Relaxed structures from a DFT study of B on Sn's site in free-standing monolayer 1T-SnS2

They can include metastable forms and reference structures, such as a clean host or a free molecule. Learned potentials proposed many of the starting structures, and made any amorphous part.

A slab (BS72Sn35, charge +2, net moment 1 μB), relaxed in r2SCAN+rVV10:
108
Lattice="21.931 0 0 -10.9655 18.9928 0 0 0 19" pbc="T T F"
S 3.837 4.332 7.805
S 5.585 1.09 7.921
S 1.889 1.055 8.044
S 9.19 1.064 7.997
S 12.812 1.051 8.037
S 11.011 4.242 8.015
S 14.627 4.218 8.032
S 18.235 4.169 7.969
S 7.405 4.262 7.957
S -1.831 7.329 8.046
S 1.82 7.354 8.001
S 5.528 7.435 7.981
S 9.181 7.426 8.014
S 12.81 7.414 8.035
S 16.451 7.388 8.038
S 3.639 10.534 8.038
S 7.318 10.571 8.041
S -3.67 16.874 8.027
S -0.012 16.866 8.038
S 16.454 1.032 8.063
S -0.023 4.081 8.051
S -3.668 10.542 8.068
S -0.024 10.518 8.05
S 10.974 10.595 8.06
S 14.607 10.597 8.066
S -5.523 13.738 8.081
S -1.857 13.698 8.057
S 1.799 13.691 8.052
S 5.457 13.697 8.066
S 9.119 13.73 8.079
S 12.734 13.823 8.105
S -7.381 16.906 8.089
S 3.63 16.863 8.062
S 7.263 16.856 8.102
S 20.338 0.845 8.392
S 10.841 17.167 8.371
Sn 2.113 3.256 9.14
Sn 3.813 0.076 9.379
Sn 5.614 3.208 9.392
Sn 19.946 3.179 9.408
Sn 3.718 6.378 9.418
Sn 7.382 0.01 9.452
Sn 9.196 3.185 9.467
Sn 12.793 3.17 9.503
Sn 16.39 3.151 9.514
Sn 0.02 6.3 9.483
Sn 14.616 6.345 9.498
Sn 18.258 6.341 9.498
Sn 7.362 6.367 9.455
Sn 10.99 6.353 9.496
Sn -5.495 9.514 9.525
Sn -1.833 9.482 9.528
Sn 1.817 9.479 9.499
Sn 5.49 9.503 9.495
Sn 9.15 9.513 9.511
Sn 12.796 9.517 9.519
Sn -0.023 12.643 9.524
Sn 3.619 12.634 9.52
Sn 7.271 12.631 9.536
Sn -7.333 12.7 9.549
Sn -3.669 12.663 9.54
Sn -5.483 15.847 9.527
Sn -1.838 15.818 9.507
Sn 1.79 15.801 9.519
Sn 5.414 15.783 9.543
Sn 0.009 18.985 9.495
Sn 3.605 18.965 9.528
Sn 10.949 12.669 9.558
Sn 9.031 15.731 9.597
Sn 12.736 15.874 9.609
B 10.249 18.549 9.564
Sn 7.178 18.934 9.586
S 0.668 0.472 10.512
S 3.709 2.194 10.823
S 1.869 5.135 10.826
S 7.344 2.133 10.909
S -1.784 5.155 10.944
S 5.51 5.28 10.878
S 9.158 5.29 10.941
S 3.649 8.398 10.947
S -5.452 18.007 10.933
S 10.977 2.114 10.961
S 14.615 2.097 10.989
S 18.285 2.097 10.989
S 12.813 5.282 10.968
S 16.474 5.258 10.957
S -3.645 8.408 10.987
S 0.007 8.373 10.969
S 7.317 8.44 10.957
S 14.631 8.445 10.98
S 10.977 8.457 10.977
S -5.498 11.627 11.005
S -1.839 11.584 10.997
S 1.801 11.567 10.984
S 5.449 11.574 10.992
S 9.121 11.612 11.003
S 12.792 11.637 11.006
S 3.603 14.739 11.001
S 7.23 14.725 11.044
S -3.672 14.79 10.993
S -0.031 14.756 10.987
S -7.338 14.863 11.031
S -1.827 17.946 10.96
S 1.795 17.923 10.989
S 5.404 17.905 11.039
S 9.084 17.91 10.967
S 10.919 14.79 11.054
S -8.995 18.078 11.195

A slab (BS72Sn35, charge +2, net moment 1 μB), relaxed in r2SCAN+rVV10:
108
Lattice="21.931 0 0 -10.9655 18.9928 0 0 0 19" pbc="T T F"
S 1.99 1.132 7.816
S 18.111 4.323 7.945
S 3.854 4.37 7.856
S -0.042 4.174 7.987
S 5.499 1.045 8.091
S 20.235 1.063 8.104
S 7.374 4.223 8.117
S -1.847 7.418 8.084
S 1.836 7.426 8.052
S 5.535 7.442 8.105
S 16.405 7.432 8.136
S 9.155 1.046 8.199
S 12.825 1.043 8.227
S 16.535 1.024 8.205
S 10.982 4.209 8.192
S 14.592 4.207 8.161
S 9.162 7.384 8.173
S 12.787 7.379 8.185
S 10.966 10.531 8.202
S -3.672 10.577 8.18
S -0.006 10.586 8.159
S 3.666 10.577 8.168
S 7.325 10.555 8.188
S 14.603 10.561 8.194
S -5.504 13.722 8.209
S -1.837 13.737 8.211
S 1.832 13.74 8.219
S 5.49 13.72 8.225
S 9.138 13.683 8.207
S 12.767 13.7 8.203
S -7.373 16.83 8.164
S -3.673 16.881 8.199
S 0.006 16.888 8.233
S 3.682 16.886 8.249
S 7.335 16.852 8.244
S 10.922 17.01 8.424
Sn 2.071 3.291 9.09
Sn 19.884 3.371 9.277
Sn 3.588 0.001 9.484
S -0.155 1.002 9.458
Sn 5.539 3.166 9.511
Sn -3.696 6.418 9.548
Sn 0.014 6.391 9.494
Sn 3.696 6.393 9.495
Sn 7.293 -0.002 9.637
Sn 9.153 3.158 9.646
Sn 16.404 3.162 9.587
Sn 7.328 6.33 9.602
Sn 14.608 6.332 9.631
Sn -5.498 9.523 9.648
Sn -1.83 9.534 9.613
Sn 1.828 9.527 9.596
Sn 5.491 9.504 9.632
Sn 12.786 3.157 9.67
Sn 10.968 6.318 9.661
Sn 9.139 9.472 9.666
Sn 12.793 9.477 9.67
Sn 7.298 12.619 9.683
Sn 10.964 12.606 9.686
Sn 14.616 12.647 9.676
Sn -3.662 12.68 9.673
Sn -0.005 12.682 9.67
Sn 3.649 12.663 9.676
Sn 9.105 15.698 9.712
Sn 12.799 15.745 9.691
Sn -5.497 15.833 9.662
Sn -1.836 15.835 9.689
Sn 1.821 15.829 9.71
Sn 5.476 15.8 9.713
Sn 7.349 18.925 9.709
Sn 0 18.988 9.692
Sn 3.669 18.98 9.698
B 10.924 18.155 9.972
S 1.808 5.152 10.82
S 3.491 2.163 10.854
S -1.795 5.236 10.922
S 18.481 2.166 10.967
S 5.433 5.247 10.987
S 16.507 5.256 11.04
S 0.007 8.409 11.038
S 3.628 8.4 11.049
S -9.377 17.997 10.988
S 7.251 2.119 11.076
S 10.966 2.109 11.145
S 14.683 2.11 11.128
S 9.119 5.262 11.107
S 12.817 5.263 11.125
S -3.636 8.431 11.08
S 7.29 8.407 11.103
S 10.967 8.417 11.134
S 14.641 8.418 11.119
S -5.482 11.605 11.139
S -1.829 11.6 11.123
S 1.819 11.589 11.119
S 5.466 11.575 11.138
S 9.128 11.572 11.147
S 12.801 11.58 11.146
S -3.679 14.792 11.144
S 9.35 17.887 11.081
S -5.613 17.989 11.061
S -1.868 17.951 11.142
S 7.294 14.727 11.184
S 10.967 14.707 11.163
S -7.316 14.775 11.154
S -0.012 14.775 11.16
S 3.654 14.767 11.171
S 1.845 17.944 11.17
S 5.555 17.945 11.184

A slab (BS72Sn35, charge +2, net moment 1 μB), relaxed in r2SCAN+rVV10:
108
Lattice="21.931 0 0 -10.9655 18.9928 0 0 0 19" pbc="T T F"
S 18.217 4.189 7.802
S 3.829 4.293 7.845
S 16.387 1.034 7.927
S 14.594 4.221 7.926
S -1.813 7.334 7.934
S 16.444 7.389 7.925
S 20.141 0.816 8.017
S 9.128 1.058 8.008
S 12.766 1.05 7.973
S 0.057 4.066 7.99
S 7.36 4.226 7.982
S 10.972 4.231 7.973
S 1.836 7.342 7.959
S 5.528 7.423 7.952
S 9.162 7.412 7.968
S 12.791 7.411 7.953
S -3.657 10.54 7.968
S -0.007 10.519 7.971
S 3.649 10.53 7.979
S 7.322 10.573 7.978
S 10.973 10.596 7.984
S 14.607 10.596 7.978
S -5.498 13.74 8.018
S -1.845 13.706 7.994
S 1.808 13.694 7.985
S 5.46 13.693 7.99
S 9.131 13.732 7.985
S 7.242 16.833 7.976
S -3.679 16.886 8.041
S -0.024 16.87 7.994
S 3.619 16.861 7.983
S 5.454 1.047 8.081
S 12.756 13.851 8.052
S -7.322 16.943 8.123
S 10.862 17.153 8.179
S 1.72 1.03 8.293
Sn 19.946 3.134 9.18
B 10.182 18.622 9.22
Sn 2.116 3.357 9.26
Sn 12.784 3.171 9.434
Sn 16.385 3.155 9.371
Sn -0.005 6.323 9.419
Sn 14.611 6.344 9.396
Sn 18.26 6.329 9.366
Sn 3.727 6.411 9.409
Sn 7.359 6.363 9.436
Sn 10.985 6.352 9.438
Sn -1.834 9.484 9.429
Sn 1.82 9.491 9.438
Sn 5.503 9.523 9.445
Sn 9.156 9.522 9.446
Sn 12.796 9.519 9.437
Sn 16.441 9.504 9.423
Sn 7.147 18.936 9.407
Sn 3.59 18.969 9.439
Sn 5.596 3.183 9.471
Sn 9.182 3.18 9.468
Sn -3.659 12.646 9.463
Sn -0.016 12.643 9.451
Sn 3.63 12.641 9.453
Sn -7.319 12.689 9.476
Sn 7.293 12.656 9.46
Sn 10.967 12.688 9.473
Sn -5.467 15.803 9.53
Sn -1.829 15.808 9.476
Sn 1.795 15.803 9.455
Sn 5.421 15.787 9.456
Sn 9.068 15.774 9.458
Sn -3.596 18.982 9.51
Sn -0.002 18.981 9.46
Sn -9.157 15.905 9.603
Sn -7.16 18.941 9.691
S 0.561 0.734 9.982
S 9.154 18.032 10.742
S 18.314 2.097 10.804
S -1.805 5.11 10.785
S 16.479 5.246 10.829
S 10.988 2.112 10.926
S 14.634 2.105 10.888
S 3.629 2.21 10.933
S 1.843 5.238 10.859
S 5.494 5.3 10.888
S 9.16 5.298 10.916
S 12.82 5.283 10.891
S -3.639 8.383 10.873
S -0.008 8.388 10.895
S 3.655 8.437 10.909
S 14.637 8.434 10.884
S 7.322 8.455 10.909
S 10.981 8.459 10.908
S -5.479 11.586 10.919
S -1.83 11.568 10.915
S 1.808 11.574 10.918
S 5.469 11.603 10.927
S 9.134 11.629 10.924
S 12.792 11.627 10.927
S -0.01 14.745 10.932
S 3.62 14.749 10.93
S 7.269 14.776 10.94
S 1.813 17.924 10.928
S 5.425 17.925 10.927
S 7.347 2.125 10.961
S -3.64 14.744 10.959
S -7.302 14.771 10.995
S 10.906 14.816 10.962
S -1.791 17.927 10.956
S -5.353 17.922 11.063
S -8.916 17.885 11.198

A slab (BS72Sn35, net moment 1 μB), relaxed in r2SCAN+rVV10:
108
Lattice="21.931 0 0 -10.9655 18.9928 0 0 0 19" pbc="T T F"
S 3.729 4.245 7.629
S 5.465 1.046 7.737
S 7.358 4.234 7.746
S 9.159 1.055 7.786
S 11.018 4.227 7.832
S 1.798 7.368 7.821
S 5.494 7.409 7.777
S 9.172 7.418 7.82
S -0.029 10.534 7.848
S 3.644 10.551 7.835
S -1.849 13.7 7.845
S -3.666 16.863 7.806
S 0.005 16.868 7.829
S 1.597 0.894 7.873
S 12.852 1.047 7.883
S -0.033 4.187 7.868
S -1.855 7.348 7.908
S 16.479 7.348 7.936
S 12.829 7.397 7.881
S -3.67 10.539 7.883
S 7.329 10.6 7.869
S 10.974 10.611 7.905
S 14.615 10.577 7.901
S -5.513 13.718 7.881
S 1.818 13.707 7.858
S 5.476 13.743 7.925
S -7.35 16.854 7.883
S 3.678 16.867 7.93
S 14.7 4.19 7.953
S 12.745 13.8 7.964
S 16.594 1.01 8.103
S 18.371 4.108 8.101
S 9.162 13.872 8.053
S 7.322 16.905 8.125
S 10.951 17.185 8.225
S 20.372 0.838 8.319
B 0.1 0.028 8.855
Sn 1.943 3.213 8.981
Sn 3.687 0.007 9.231
Sn 5.528 3.174 9.172
Sn 9.164 3.171 9.248
Sn 3.661 6.347 9.223
Sn 7.331 6.347 9.234
Sn -3.633 18.985 9.235
Sn 12.813 3.159 9.349
Sn -0.006 6.31 9.343
Sn 10.983 6.34 9.303
Sn -1.832 9.483 9.346
Sn 1.82 9.491 9.295
Sn 5.479 9.501 9.289
Sn 9.145 9.517 9.326
Sn -3.664 12.66 9.335
Sn -0.01 12.653 9.311
Sn 3.644 12.652 9.333
Sn -5.478 15.838 9.322
Sn -1.827 15.823 9.289
Sn 1.819 15.819 9.333
Sn 0.009 18.982 9.289
Sn -3.641 6.311 9.45
Sn 14.636 6.321 9.384
Sn 12.792 9.513 9.352
Sn 16.444 9.5 9.366
Sn -7.328 12.694 9.377
Sn 7.292 12.674 9.391
Sn 10.942 12.702 9.433
Sn 3.658 18.967 9.416
Sn 16.464 3.119 9.523
Sn 5.459 15.814 9.48
Sn 12.76 15.881 9.458
Sn 20.127 3.12 9.657
Sn 9.063 15.905 9.715
Sn 7.334 18.903 9.764
S 3.598 2.185 10.597
S 0.43 0.233 10.728
S 7.289 2.119 10.678
S 1.859 5.148 10.672
S 5.478 5.257 10.655
S 9.122 5.272 10.723
S 3.65 8.388 10.738
S 7.3 8.416 10.742
S -5.441 17.986 10.731
S -1.845 17.951 10.733
S 10.93 2.108 10.754
S 12.771 5.281 10.808
S 0.03 8.432 10.786
S 10.958 8.436 10.79
S -3.657 8.471 10.844
S 14.613 8.454 10.827
S 5.439 11.538 10.8
S -5.489 11.632 10.821
S -1.829 11.606 10.793
S 1.81 11.582 10.776
S 9.125 11.578 10.849
S 12.797 11.62 10.845
S 3.583 14.723 10.843
S -3.653 14.79 10.777
S -0.029 14.764 10.774
S 1.749 17.924 10.807
S 14.554 2.104 10.891
S 16.442 5.291 10.908
S -7.286 14.829 10.85
S -1.778 5.409 10.956
S 7.206 14.629 10.967
S 11.001 14.791 10.97
S 5.3 17.89 10.99
S -8.894 18.054 11.009
S 18.199 2.084 11.103
S 8.688 17.661 11.371

A slab (BS72Sn35, net moment 1 μB), relaxed in r2SCAN+rVV10:
108
Lattice="21.931 0 0 -10.9655 18.9928 0 0 0 19" pbc="T T F"
S 16.442 1.12 7.735
S 14.635 10.535 7.738
S 12.797 13.717 7.75
S 9.093 1.045 7.83
S 12.787 1.052 7.789
S 7.249 4.188 7.844
S 10.944 4.202 7.783
S 14.64 4.214 7.791
S 16.48 7.343 7.783
S -1.793 7.367 7.838
S 5.449 7.351 7.816
S 9.114 7.364 7.774
S 12.793 7.365 7.756
S -3.634 10.55 7.761
S 10.959 10.549 7.75
S 0.011 10.555 7.792
S 3.651 10.556 7.78
S 7.312 10.564 7.772
S -5.466 13.726 7.772
S -1.815 13.736 7.785
S 1.839 13.732 7.784
S 5.496 13.727 7.774
S 9.161 13.777 7.8
S -3.663 16.901 7.839
S 0 16.896 7.809
S 3.674 16.901 7.802
S 7.282 16.935 7.767
S 11.107 17.112 7.84
S 5.381 1.044 7.921
S 18.398 4.119 7.944
S 1.802 7.366 7.852
S -7.293 16.909 7.878
S 3.532 4.114 7.989
S -0.013 4.176 8.024
S 20.429 0.821 8.249
S 1.555 0.908 8.181
B 11.043 18.792 8.797
Sn 18.174 0.048 9.115
Sn 12.785 3.169 9.242
Sn 10.954 6.323 9.23
Sn 14.621 6.33 9.241
Sn -5.469 9.493 9.217
Sn 5.479 9.501 9.245
Sn 9.132 9.488 9.224
Sn 12.796 9.481 9.205
Sn -7.289 12.638 9.213
Sn 10.976 12.643 9.234
Sn -3.645 12.657 9.233
Sn 0.009 12.667 9.248
Sn 3.666 12.666 9.245
Sn 10.95 0.002 9.276
Sn 14.607 0.002 9.253
Sn 9.111 3.16 9.276
Sn 16.464 3.201 9.296
Sn -3.635 6.342 9.296
Sn 3.632 6.331 9.329
Sn 7.291 6.319 9.272
Sn -1.821 9.501 9.258
Sn 1.834 9.502 9.27
Sn 7.322 12.676 9.251
Sn -5.474 15.809 9.297
Sn -1.825 15.828 9.277
Sn 1.835 15.829 9.263
Sn 5.509 15.814 9.257
Sn 9.207 15.843 9.299
Sn 12.82 15.763 9.253
Sn -3.69 18.986 9.331
Sn 5.431 3.16 9.378
Sn 0.001 6.343 9.389
Sn -7.361 18.974 9.429
Sn -1.739 3.184 9.632
Sn 1.723 3.159 9.638
S 10.97 2.113 10.725
S 14.626 2.1 10.71
S 9.142 5.276 10.722
S 12.788 5.273 10.701
S 16.428 5.285 10.75
S 7.317 8.447 10.707
S 10.968 8.434 10.682
S 14.622 8.438 10.682
S -3.681 8.488 10.719
S 3.678 8.494 10.741
S -5.481 11.593 10.686
S -1.825 11.621 10.71
S 1.839 11.631 10.717
S 5.498 11.618 10.705
S 9.148 11.594 10.694
S 12.811 11.573 10.672
S -7.282 14.698 10.725
S 11.04 14.685 10.747
S -3.639 14.751 10.733
S 0.011 14.775 10.727
S 3.669 14.787 10.716
S 7.275 14.752 10.749
S 1.849 17.947 10.735
S 5.568 17.957 10.705
S 10.998 18.465 10.685
S 18.246 1.997 10.784
S 7.309 2.102 10.786
S 5.493 5.294 10.791
S -0.002 8.503 10.767
S -5.486 17.891 10.825
S -1.822 17.932 10.759
S 3.655 2.068 10.921
S -1.908 5.42 10.877
S 1.876 5.413 10.888
S -9.084 17.674 11.006
S -0.026 2.612 11.265

A slab (BS72Sn35, net moment 1 μB), relaxed in r2SCAN+rVV10:
108
Lattice="21.931 0 0 -10.9655 18.9928 0 0 0 19" pbc="T T F"
S 2.003 1.096 7.739
S 3.821 4.361 7.792
S 5.615 1.071 7.868
S 9.208 1.065 7.996
S 7.413 4.267 7.951
S 1.804 7.372 8.03
S 5.521 7.439 8.004
S -7.378 16.823 8.025
S -3.65 16.858 7.99
S -0.001 16.868 8.046
S 12.826 1.053 8.092
S -0.058 4.142 8.087
S 11.033 4.24 8.061
S -1.851 7.335 8.131
S 9.189 7.425 8.05
S 12.834 7.4 8.113
S -3.669 10.536 8.109
S -0.033 10.527 8.072
S 3.641 10.539 8.06
S 7.323 10.574 8.078
S 10.98 10.594 8.116
S 14.613 10.583 8.121
S -5.518 13.718 8.088
S -1.853 13.692 8.062
S 1.803 13.695 8.068
S 5.458 13.696 8.101
S 9.128 13.743 8.137
S 3.631 16.872 8.108
S 16.457 1.045 8.201
S 14.685 4.206 8.171
S 16.478 7.35 8.162
S 12.728 13.813 8.155
S 7.251 16.866 8.179
S 18.355 4.099 8.306
S 10.87 17.219 8.503
S 20.28 0.787 8.557
Sn 2.033 3.16 9.022
Sn 3.689 0.08 9.23
Sn 5.566 3.19 9.337
Sn 7.342 0.011 9.414
Sn 3.681 6.336 9.435
Sn 9.176 3.177 9.473
Sn 0.02 6.269 9.544
Sn 10.991 6.346 9.542
Sn 7.343 6.354 9.465
Sn 1.814 9.468 9.516
Sn 5.481 9.487 9.519
Sn 9.149 9.51 9.549
Sn -0.025 12.641 9.533
Sn 3.62 12.632 9.54
Sn -1.847 15.824 9.495
Sn 1.792 15.805 9.537
Sn -5.495 15.871 9.491
Sn 0 18.988 9.51
Sn 12.803 3.165 9.573
Sn 14.638 6.331 9.615
Sn -5.485 9.509 9.589
Sn -1.829 9.469 9.571
Sn 12.802 9.515 9.577
Sn 7.274 12.634 9.575
Sn -7.334 12.714 9.581
Sn -3.672 12.665 9.554
Sn 10.957 12.684 9.615
Sn 5.423 15.788 9.588
Sn 3.616 18.971 9.602
Sn 16.441 3.139 9.72
Sn -3.634 6.312 9.667
Sn 9.037 15.757 9.661
Sn -9.189 15.917 9.65
B 10.263 18.587 9.747
Sn 7.196 18.951 9.73
Sn 20.105 3.11 9.87
S 3.682 2.198 10.722
S 0.589 0.534 10.811
S 1.883 5.098 10.82
S -5.48 18.018 10.848
S 7.314 2.133 10.878
S 5.514 5.261 10.868
S -1.851 17.951 10.94
S 10.943 2.11 10.986
S 9.143 5.281 10.955
S 12.785 5.283 11.043
S 0.03 8.407 11.002
S 3.654 8.386 10.961
S 7.316 8.432 10.978
S 10.969 8.453 11.022
S -5.501 11.65 11.038
S -1.837 11.602 11.016
S 1.804 11.575 10.996
S 5.445 11.56 11.015
S 9.12 11.603 11.042
S 3.594 14.727 11.024
S -3.68 14.804 10.976
S -0.04 14.761 10.988
S -7.322 14.87 11.04
S 1.771 17.913 11.019
S 14.555 2.085 11.093
S 16.446 5.289 11.128
S -3.658 8.469 11.069
S 14.62 8.463 11.057
S 12.799 11.634 11.054
S 7.226 14.693 11.09
S 10.932 14.78 11.109
S 9.05 17.836 11.094
S 5.372 17.863 11.116
S -8.872 18.168 11.116
S -1.779 5.392 11.168
S 18.126 2.014 11.261

A slab (BS72Sn35, net moment 1 μB), relaxed in r2SCAN+rVV10:
108
Lattice="21.931 0 0 -10.9655 18.9928 0 0 0 19" pbc="T T F"
S 19.968 1.325 7.777
S 16.38 1.093 7.959
S 18.226 4.338 8.017
S 7.438 16.879 8.029
S 9.073 1.036 8.13
S 12.752 1.053 8.081
S 7.233 4.185 8.144
S 10.911 4.21 8.104
S 14.569 4.248 8.057
S 0.06 4.251 8.133
S -1.811 7.414 8.12
S 5.443 7.356 8.145
S 9.101 7.364 8.122
S 12.764 7.382 8.11
S 16.424 7.419 8.099
S 10.96 10.527 8.122
S 14.626 10.53 8.124
S -3.641 10.555 8.133
S 0.025 10.568 8.142
S 3.672 10.571 8.142
S 7.313 10.556 8.127
S 12.83 13.643 8.115
S -5.462 13.696 8.144
S -1.804 13.721 8.14
S 1.861 13.73 8.13
S 5.534 13.743 8.117
S 9.195 13.737 8.114
S -7.289 16.828 8.149
S -3.653 16.871 8.146
S 0.012 16.882 8.125
S 3.691 16.89 8.076
S 5.355 1.019 8.169
S 3.529 4.11 8.224
S 1.827 7.395 8.157
S 11.149 16.945 8.207
S 1.287 0.783 8.579
Sn 18.412 0.13 9.252
Sn 20.055 3.178 9.404
Sn 14.667 0.027 9.506
Sn 12.768 3.158 9.541
Sn 16.431 3.184 9.461
Sn 5.558 15.89 9.534
Sn 10.962 0.002 9.576
Sn 5.402 3.129 9.633
Sn 9.091 3.146 9.581
Sn -0.016 6.341 9.614
Sn 3.617 6.309 9.625
Sn 7.272 6.304 9.594
Sn 10.936 6.311 9.576
Sn 14.601 6.325 9.563
Sn 18.249 6.352 9.55
Sn -1.814 9.503 9.595
Sn 1.842 9.511 9.617
Sn 5.483 9.502 9.599
Sn 9.122 9.476 9.585
Sn 12.785 9.47 9.591
Sn 16.452 9.483 9.591
Sn -7.278 12.603 9.603
Sn 10.972 12.625 9.588
Sn -3.628 12.653 9.603
Sn 0.031 12.676 9.605
Sn 3.695 12.695 9.6
Sn 7.351 12.695 9.58
Sn -9.054 15.68 9.605
Sn -5.457 15.803 9.616
Sn -1.802 15.828 9.605
Sn 1.873 15.849 9.579
Sn 9.244 15.884 9.558
B 11.348 18.326 9.595
Sn -7.419 18.932 9.634
Sn -3.704 18.972 9.61
Sn 1.679 3.131 9.792
S 9.652 18.306 10.59
S 18.247 2.116 10.883
S 5.675 18.024 10.887
S 10.944 2.107 11.032
S 14.627 2.125 10.971
S -1.865 5.26 11.005
S 9.104 5.253 11.05
S 12.769 5.258 11.024
S 16.423 5.258 10.998
S 10.945 8.419 11.05
S 14.61 8.421 11.049
S 3.728 14.827 11.031
S 7.4 14.871 11.018
S -9.294 17.814 10.99
S 1.89 17.964 11.014
S 3.569 2.04 11.123
S 7.259 2.084 11.068
S 1.8 5.324 11.135
S 5.443 5.253 11.081
S -3.655 8.432 11.051
S 7.295 8.427 11.055
S -0.002 8.459 11.074
S 3.664 8.456 11.076
S -5.46 11.576 11.072
S -1.805 11.611 11.068
S 1.861 11.635 11.07
S 5.524 11.647 11.055
S 9.139 11.595 11.051
S 12.797 11.575 11.06
S -7.264 14.699 11.094
S 10.992 14.727 11.054
S -3.628 14.761 11.075
S 0.043 14.791 11.06
S -5.532 17.907 11.083
S -1.827 17.938 11.059
S -0.241 2.392 11.223

A slab (BS72Sn35, net moment 1 μB), relaxed in r2SCAN+rVV10:
108
Lattice="21.931 0 0 -10.9655 18.9928 0 0 0 19" pbc="T T F"
S 5.481 1.053 7.747
S 9.157 1.054 7.735
S 7.306 4.23 7.749
S 18.21 4.198 7.734
S 1.694 0.819 7.842
S 12.844 1.052 7.782
S -0.062 4.22 7.764
S 3.608 4.169 7.801
S 10.981 4.234 7.759
S 14.633 4.21 7.794
S -1.838 7.362 7.801
S 1.823 7.371 7.77
S 5.47 7.379 7.77
S 9.143 7.419 7.778
S 12.795 7.416 7.79
S 16.443 7.395 7.793
S -3.671 10.545 7.811
S -0.011 10.535 7.779
S 3.648 10.554 7.775
S 7.324 10.6 7.817
S 14.603 10.596 7.837
S -5.506 13.714 7.84
S -1.841 13.697 7.782
S 1.827 13.707 7.786
S 5.487 13.75 7.85
S -3.658 16.863 7.768
S 0.01 16.866 7.756
S 3.688 16.863 7.835
S 16.595 1.003 7.945
S 10.961 10.622 7.851
S 12.75 13.81 7.926
S -7.328 16.854 7.877
S 9.169 13.878 7.993
S 7.341 16.916 8.023
S 20.465 0.89 8.25
S 10.955 17.191 8.182
B 0.208 0.031 8.796
Sn 20.007 3.233 9.11
Sn 5.501 3.167 9.231
Sn 9.15 3.172 9.205
Sn 12.792 3.167 9.243
Sn 3.645 6.315 9.249
Sn 7.312 6.341 9.225
Sn 10.963 6.346 9.235
Sn 14.61 6.337 9.247
Sn 1.827 9.486 9.24
Sn 5.474 9.498 9.242
Sn -0.002 12.653 9.243
Sn -1.82 15.822 9.229
Sn -3.626 18.987 9.209
Sn 0.008 18.984 9.213
Sn 3.722 0.01 9.252
Sn 1.842 3.097 9.304
Sn 16.422 3.137 9.298
Sn 0.022 6.317 9.254
Sn 18.264 6.344 9.254
Sn -1.828 9.491 9.261
Sn 9.135 9.52 9.277
Sn 12.781 9.523 9.284
Sn 16.436 9.51 9.282
Sn -7.323 12.695 9.336
Sn -3.656 12.66 9.277
Sn 3.651 12.655 9.265
Sn 7.296 12.683 9.329
Sn -5.464 15.83 9.295
Sn 1.824 15.821 9.252
Sn 3.652 18.971 9.294
Sn 10.943 12.71 9.385
Sn 5.47 15.822 9.388
Sn -9.148 15.88 9.431
Sn 9.088 15.923 9.64
Sn 7.333 18.907 9.631
S 0.466 0.229 10.686
S 3.767 2.088 10.747
S 7.345 2.112 10.669
S 10.966 2.111 10.681
S 14.6 2.123 10.75
S -1.803 5.194 10.703
S 1.824 5.323 10.748
S 5.494 5.274 10.692
S 9.141 5.277 10.684
S 12.79 5.282 10.705
S 16.458 5.279 10.713
S -3.652 8.419 10.736
S -0.007 8.424 10.713
S 3.649 8.424 10.701
S 7.304 8.434 10.708
S 10.963 8.439 10.729
S 14.619 8.437 10.732
S -1.826 11.597 10.724
S 1.81 11.586 10.712
S 5.444 11.562 10.738
S -3.629 14.771 10.731
S -0.013 14.764 10.705
S -1.817 17.944 10.681
S 1.771 17.937 10.715
S -5.406 17.951 10.723
S 18.358 2.196 10.782
S -5.475 11.606 10.763
S 9.123 11.59 10.795
S 12.798 11.614 10.794
S 3.597 14.743 10.763
S -7.271 14.799 10.827
S 7.212 14.663 10.888
S 10.999 14.796 10.925
S 5.312 17.936 10.876
S -8.884 18.022 11.004
S 8.685 17.711 11.266
